Relaxed structures from a DFT study of the Si vacancy on Hf/Si-terminated FeB-type HfSi(001)

They can include metastable forms and reference structures, such as a clean host or a free molecule. Learned potentials proposed many of the starting structures, and made any amorphous part.

A slab (Hf32Si31), relaxed in r2SCAN with the first 24 atoms held:
63
Lattice="7.5422 -6.8676 0 7.5422 6.8676 0 0 0 24" pbc="T T F"
Hf 4.714 -1.205 6.5
Hf 8.485 -1.205 6.5
Hf 12.256 -1.205 6.5
Hf 8.485 5.662 6.5
Si 6.599 -3.138 6.57
Si 10.37 -3.139 6.57
Si 6.599 3.729 6.57
Si 10.37 3.729 6.57
Si 2.828 0.295 7.728
Si 6.599 0.295 7.728
Si 10.37 0.295 7.728
Si 14.142 0.295 7.728
Hf 8.485 -4.639 7.798
Hf 4.714 2.229 7.798
Hf 8.485 2.229 7.798
Hf 12.256 2.229 7.798
Hf 2.828 -2.229 9.113
Hf 6.599 -2.229 9.113
Hf 10.37 -2.229 9.113
Hf 6.599 4.639 9.113
Si 0.943 -0.295 9.183
Si 4.714 -0.295 9.183
Si 8.485 -0.295 9.183
Si 12.256 -0.295 9.183
Si 4.709 -3.737 10.324
Si 8.485 -3.735 10.33
Si 4.719 3.131 10.324
Si 8.485 3.115 10.328
Hf 6.596 -5.659 10.383
Hf 2.832 1.208 10.383
Hf 6.591 1.187 10.408
Hf 10.379 1.187 10.407
Hf 8.485 -1.229 11.749
Si 6.588 -3.146 11.769
Si 10.382 -3.146 11.769
Hf 4.699 -1.222 11.762
Hf 12.271 -1.222 11.763
Si 6.603 3.701 11.784
Si 10.366 3.701 11.784
Hf 8.485 5.634 11.755
Hf 8.485 -4.64 12.992
Si 6.614 0.229 13.04
Si 10.356 0.229 13.04
Si 2.809 0.276 12.958
Si 14.161 0.276 12.958
Hf 4.709 2.178 12.978
Hf 8.485 2.159 13.001
Hf 12.261 2.178 12.978
Hf 2.814 -2.273 14.307
Hf 6.576 -2.28 14.301
Hf 10.393 -2.279 14.301
Hf 6.614 4.595 14.307
Si 0.943 -0.275 14.571
Si 4.704 -0.29 14.555
Si 12.265 -0.29 14.556
Hf 6.62 -5.416 15.458
Hf 6.527 1.441 15.463
Hf 10.442 1.441 15.462
Hf 2.808 1.452 15.458
Si 4.724 -3.629 15.595
Si 8.485 -3.547 15.633
Si 8.485 3.123 15.588
Si 4.703 3.239 15.595

A slab (Hf32Si31), relaxed in r2SCAN with the first 24 atoms held:
63
Lattice="7.5422 -6.8676 0 7.5422 6.8676 0 0 0 24" pbc="T T F"
Hf 4.714 -1.205 6.5
Hf 8.485 -1.205 6.5
Hf 12.256 -1.205 6.5
Hf 8.485 5.662 6.5
Si 6.599 -3.138 6.57
Si 10.37 -3.139 6.57
Si 6.599 3.729 6.57
Si 10.37 3.729 6.57
Si 2.828 0.295 7.728
Si 6.599 0.295 7.728
Si 10.37 0.295 7.728
Si 14.142 0.295 7.728
Hf 8.485 -4.639 7.798
Hf 4.714 2.229 7.798
Hf 8.485 2.229 7.798
Hf 12.256 2.229 7.798
Hf 2.828 -2.229 9.113
Hf 6.599 -2.229 9.113
Hf 10.37 -2.229 9.113
Hf 6.599 4.639 9.113
Si 0.943 -0.295 9.183
Si 4.714 -0.295 9.183
Si 8.485 -0.295 9.183
Si 12.256 -0.295 9.183
Si 4.711 -3.737 10.323
Si 8.485 -3.735 10.326
Si 4.717 3.131 10.323
Si 8.485 3.125 10.324
Hf 6.597 -5.656 10.377
Hf 2.83 1.212 10.377
Hf 6.6 1.204 10.389
Hf 10.37 1.204 10.389
Si 6.597 -3.156 11.763
Si 10.373 -3.156 11.763
Hf 4.711 -1.227 11.769
Hf 8.485 -1.226 11.763
Hf 12.259 -1.227 11.769
Si 6.605 3.711 11.78
Si 10.365 3.712 11.78
Hf 8.485 5.648 11.755
Si 2.829 0.282 12.946
Si 14.141 0.282 12.946
Hf 8.485 -4.629 13.023
Si 6.59 0.264 12.969
Si 10.38 0.264 12.969
Hf 4.714 2.197 13.004
Hf 8.485 2.181 13.008
Hf 12.256 2.197 13.005
Hf 6.574 -2.278 14.269
Hf 10.396 -2.278 14.268
Hf 2.804 -2.247 14.317
Hf 6.624 4.621 14.317
Si 4.713 -0.313 14.6
Si 8.485 -0.339 14.592
Si 12.256 -0.313 14.601
Si 0.943 -0.231 14.553
Hf 6.557 -5.415 15.388
Hf 2.871 1.454 15.388
Hf 6.593 1.435 15.48
Hf 10.377 1.434 15.481
Si 8.485 3.22 15.631
Si 4.721 -3.61 15.67
Si 4.707 3.259 15.67
